Relaxed structures: P42/mnm RuO2(110) on Fm-3m Al(100)

2 cells of RuO2(110) on 5 of Al(100), with [1-10] along [01-3]; the film is strained by +1.1% and −0.5% in the plane and −0.2% along its normal. The learned potential PET-MAD placed the film on the substrate, for up to three pairs of terminations. DFT then relaxed up to 6 Å on each side of the interface, with the rest of the substrate held and the rest of the film rigid, and the same atoms of each slab alone.

The interface (30 Al, 32 O and 16 Ru atoms), relaxed in r2SCAN+rVV10:
78
Lattice="2.8127 5.6254 0 -5.6254 2.8127 0 0 0 38.4" pbc="T T F"
Al -1.409 1.403 7.66
Al -4.221 4.216 7.66
Al -1.409 4.216 7.66
Al 1.404 4.216 7.66
Al -1.409 7.028 7.66
Al -2.815 2.811 9.69
Al -0.002 2.811 9.69
Al -2.815 5.624 9.69
Al -0.003 5.624 9.69
Al 2.81 5.624 9.69
Al -1.407 1.406 11.704
Al -4.219 4.219 11.704
Al -1.407 4.219 11.704
Al 1.406 4.219 11.704
Al -1.407 7.031 11.704
Al -5.602 2.838 13.692
Al -2.795 2.785 13.681
Al -2.818 5.632 13.671
Al 0.017 5.604 13.709
Al 0.016 2.821 13.786
Al -1.429 6.988 15.646
Al -1.493 1.382 15.743
Al -4.153 4.131 15.685
Al -1.434 4.285 15.688
Al 1.548 4.268 15.719
Al 0.078 2.868 17.27
Al -3.08 2.405 17.8
Al -0.07 0.32 17.925
Al 0.149 5.405 17.989
Al -2.586 5.569 17.971
O -2.55 3.829 18.738
O 0.181 2.016 18.807
O -3.11 6.15 19.638
O -0.214 4.716 19.724
Ru -1.063 6.616 19.911
Ru 1.725 5.168 20.085
O -4.766 2.73 20.246
Ru -1.128 3.008 20.204
Ru -3.94 4.416 20.24
O -1.949 1.314 20.274
O 0.297 2.352 21.381
O -2.47 3.819 21.37
O -1.166 6.415 22
O 1.654 5.011 22.069
O -4.499 3.262 23.25
Ru 0.255 5.754 23.24
Ru -2.543 7.158 23.24
O -1.695 1.858 23.252
Ru 0.26 2.251 23.294
Ru -2.547 3.659 23.3
O -0.599 4.038 23.31
O -3.414 5.445 23.306
O 1.667 5.05 24.49
O -1.145 6.456 24.49
O 0.261 2.237 25.198
O -2.552 3.644 25.198
O -2.01 1.21 26.423
O -4.823 2.617 26.423
Ru -1.145 2.942 26.408
Ru -3.958 4.348 26.408
O -0.279 4.673 26.422
Ru 1.669 5.051 26.436
O -3.092 6.079 26.422
Ru -1.144 6.458 26.436
O 0.26 2.239 27.612
O -2.552 3.645 27.612
O 1.67 5.053 28.372
O -1.143 6.459 28.372
Ru 0.266 2.239 29.482
Ru -2.547 3.645 29.482
O -1.673 1.879 29.62
O -4.486 3.285 29.62
O -0.608 4.006 29.622
O -3.42 5.413 29.622
Ru 0.26 5.758 29.654
Ru -2.552 7.164 29.654
O 1.666 5.057 30.737
O -1.147 6.463 30.737

The strained slab of P42/mnm RuO2(110) alone (32 O and 16 Ru atoms), relaxed in r2SCAN+rVV10:
48
Lattice="2.8127 5.6254 0 -5.6254 2.8127 0 0 0 25.6" pbc="T T F"
O 0.272 2.223 6.917
O -2.541 3.629 6.917
Ru -1.134 2.927 7.983
Ru -3.947 4.333 7.983
O -0.261 4.672 8.049
O -3.074 6.079 8.049
O -2.006 1.181 8.051
O -4.819 2.587 8.051
Ru 1.679 5.036 8.184
Ru -1.134 6.442 8.184
O 0.271 2.222 9.279
O -2.541 3.628 9.279
O 1.678 5.034 10.042
O -1.135 6.44 10.042
O -1.677 1.84 11.215
Ru 0.271 2.221 11.204
O -4.49 3.246 11.215
Ru -2.542 3.627 11.204
O -0.593 4.008 11.216
O -3.406 5.415 11.216
Ru 0.271 5.737 11.243
Ru -2.541 7.143 11.243
O 1.678 5.033 12.447
O -1.135 6.439 12.447
O 0.271 2.22 13.155
O -2.542 3.627 13.155
O -2 1.194 14.38
O -4.812 2.6 14.38
Ru -1.134 2.925 14.365
Ru -3.947 4.331 14.365
O -0.268 4.656 14.379
Ru 1.679 5.034 14.393
O -3.081 6.062 14.379
Ru -1.134 6.441 14.393
O 0.271 2.222 15.569
O -2.542 3.629 15.569
O 1.68 5.036 16.329
O -1.132 6.442 16.329
Ru 0.276 2.222 17.439
Ru -2.537 3.628 17.439
O -1.663 1.862 17.577
O -4.476 3.268 17.577
O -0.597 3.989 17.579
O -3.41 5.396 17.579
Ru 0.271 5.741 17.611
Ru -2.542 7.147 17.611
O 1.677 5.04 18.694
O -1.136 6.446 18.694
